Relaxed structures from a DFT study of SiH adsorbed on Ni/Si-terminated NiSi(111)

They can include metastable forms and reference structures, such as a clean host or a free molecule. Learned potentials proposed many of the starting structures, and made any amorphous part.

A slab (HNi42Si49), relaxed in rev-vdW-DF2 with the first 51 atoms held:
92
Lattice="12.2077 0 0 -3.6401 9.4845 0 0 0 25" pbc="T T F"
Si 10.925 0.632 6
Si 5.643 3.794 6
Si 0.36 6.955 6
Ni 10.224 2.833 6.214
Ni 4.942 5.995 6.214
Ni -0.341 9.156 6.214
Si 5.426 0.475 6.349
Si 0.144 3.637 6.349
Si 7.069 6.798 6.349
Si 1.746 1.488 6.425
Si 8.671 4.65 6.425
Si 3.389 7.811 6.425
Ni 3.874 2.291 6.56
Ni -1.409 5.453 6.56
Ni 5.516 8.614 6.56
Si 8.455 1.331 6.774
Si 3.172 4.492 6.774
Si -2.11 7.654 6.774
Ni 6.365 2.25 7.511
Ni 1.083 5.412 7.511
Ni 8.008 8.573 7.511
Ni -0.119 1.743 7.78
Ni 6.806 4.905 7.78
Ni 1.523 8.066 7.78
Si 9.998 2.662 8.517
Si 4.716 5.824 8.517
Si -0.567 8.985 8.517
Ni 2.372 1.702 8.731
Ni 9.297 4.863 8.731
Ni 4.015 8.025 8.731
Si 6.102 0.357 8.942
Si 4.499 2.505 8.866
Si 0.82 3.518 8.942
Si -0.783 5.667 8.866
Si 7.745 6.68 8.942
Si 6.142 8.828 8.866
Ni 8.229 1.16 9.077
Ni 2.947 4.321 9.077
Ni -2.336 7.483 9.077
Si 0.603 0.2 9.291
Si 7.528 3.361 9.291
Si 2.246 6.522 9.291
Ni 10.721 1.119 10.028
Ni 5.438 4.28 10.028
Ni 0.156 7.441 10.028
Ni 4.236 0.612 10.296
Ni -1.046 3.773 10.296
Ni 5.879 6.934 10.296
Si 2.147 1.531 11.033
Si 9.072 4.692 11.033
Si 3.789 7.854 11.033
Ni 6.721 0.565 11.23
Ni 1.441 3.725 11.245
Ni 8.382 6.877 11.194
Si 8.846 1.327 11.398
Si 3.576 4.509 11.416
Si -1.701 7.674 11.426
Si 5.183 2.372 11.481
Si -0.132 5.525 11.503
Si 6.812 8.691 11.478
Ni 0.377 0.006 11.571
Ni 7.321 3.196 11.626
Ni 2.01 6.33 11.579
Si -0.29 2.223 11.781
Si 6.604 5.398 11.796
Si 1.325 8.549 11.788
Ni 9.811 3.092 12.461
Ni 4.488 6.302 12.531
Ni -0.789 9.473 12.534
Ni 4.932 8.929 12.846
Ni 3.307 2.615 12.857
Ni -2.014 5.776 12.912
Si 8.139 6.768 13.498
Si 6.551 0.252 13.623
Si 1.272 3.424 13.648
Ni 5.712 2.505 13.727
Ni 0.441 5.649 13.713
Ni 7.342 8.879 13.739
Si 0.939 0.031 13.941
Si 2.587 6.329 13.931
Si 9.515 1.236 14.012
Ni -0.497 1.865 13.97
Si 7.859 2.997 14.047
Si 4.248 4.404 14.041
Ni 6.462 5.017 13.991
Si -1.024 7.603 14.042
Ni 1.174 8.166 13.979
Si 4.195 0.885 14.236
Si -1.121 4.046 14.294
Si 5.784 7.234 14.278
Si 8.909 4.95 14.885
H 8.893 5.613 16.234

A slab (HNi42Si49), relaxed in rev-vdW-DF2 with the first 51 atoms held:
92
Lattice="12.2077 0 0 -3.6401 9.4845 0 0 0 25" pbc="T T F"
Si 10.925 0.632 6
Si 5.643 3.794 6
Si 0.36 6.955 6
Ni 10.224 2.833 6.214
Ni 4.942 5.995 6.214
Ni -0.341 9.156 6.214
Si 5.426 0.475 6.349
Si 0.144 3.637 6.349
Si 7.069 6.798 6.349
Si 1.746 1.488 6.425
Si 8.671 4.65 6.425
Si 3.389 7.811 6.425
Ni 3.874 2.291 6.56
Ni -1.409 5.453 6.56
Ni 5.516 8.614 6.56
Si 8.455 1.331 6.774
Si 3.172 4.492 6.774
Si -2.11 7.654 6.774
Ni 6.365 2.25 7.511
Ni 1.083 5.412 7.511
Ni 8.008 8.573 7.511
Ni -0.119 1.743 7.78
Ni 6.806 4.905 7.78
Ni 1.523 8.066 7.78
Si 9.998 2.662 8.517
Si 4.716 5.824 8.517
Si -0.567 8.985 8.517
Ni 2.372 1.702 8.731
Ni 9.297 4.863 8.731
Ni 4.015 8.025 8.731
Si 6.102 0.357 8.942
Si 4.499 2.505 8.866
Si 0.82 3.518 8.942
Si -0.783 5.667 8.866
Si 7.745 6.68 8.942
Si 6.142 8.828 8.866
Ni 8.229 1.16 9.077
Ni 2.947 4.321 9.077
Ni -2.336 7.483 9.077
Si 0.603 0.2 9.291
Si 7.528 3.361 9.291
Si 2.246 6.522 9.291
Ni 10.721 1.119 10.028
Ni 5.438 4.28 10.028
Ni 0.156 7.441 10.028
Ni 4.236 0.612 10.296
Ni -1.046 3.773 10.296
Ni 5.879 6.934 10.296
Si 2.147 1.531 11.033
Si 9.072 4.692 11.033
Si 3.789 7.854 11.033
Ni 6.724 0.538 11.231
Ni 8.377 6.886 11.206
Ni 1.431 3.727 11.314
Si 8.863 1.331 11.415
Si 5.207 2.371 11.433
Si 3.575 4.509 11.438
Si -1.697 7.656 11.419
Si -0.096 5.531 11.5
Si 6.811 8.681 11.502
Ni 0.378 0.002 11.577
Ni 7.326 3.165 11.575
Ni 2.036 6.338 11.581
Si -0.344 2.206 11.784
Si 6.638 5.396 11.785
Si 1.295 8.546 11.795
Ni 9.772 3.136 12.528
Ni 4.513 6.303 12.548
Ni -0.828 9.456 12.554
Ni 3.328 2.557 12.758
Ni -1.969 5.765 12.876
Ni 4.918 8.935 12.864
Si 6.535 0.301 13.626
Si 8.206 6.637 13.61
Ni 5.751 2.526 13.675
Si 1.27 3.252 13.688
Ni 0.549 5.675 13.747
Ni 7.325 8.844 13.741
Si 2.681 6.839 13.843
Si 7.887 3.202 13.948
Si 0.89 0.027 13.955
Si 9.47 1.246 14.04
Ni -0.536 1.845 13.99
Si 4.342 4.343 13.995
Ni 6.49 5.031 13.981
Si -1.102 7.557 14.036
Ni 1.034 8.304 14
Si 4.169 0.998 14.238
Si -1.089 4.067 14.211
Si 5.826 7.208 14.303
Si 2.324 4.836 15.13
H 2.207 4.763 16.62
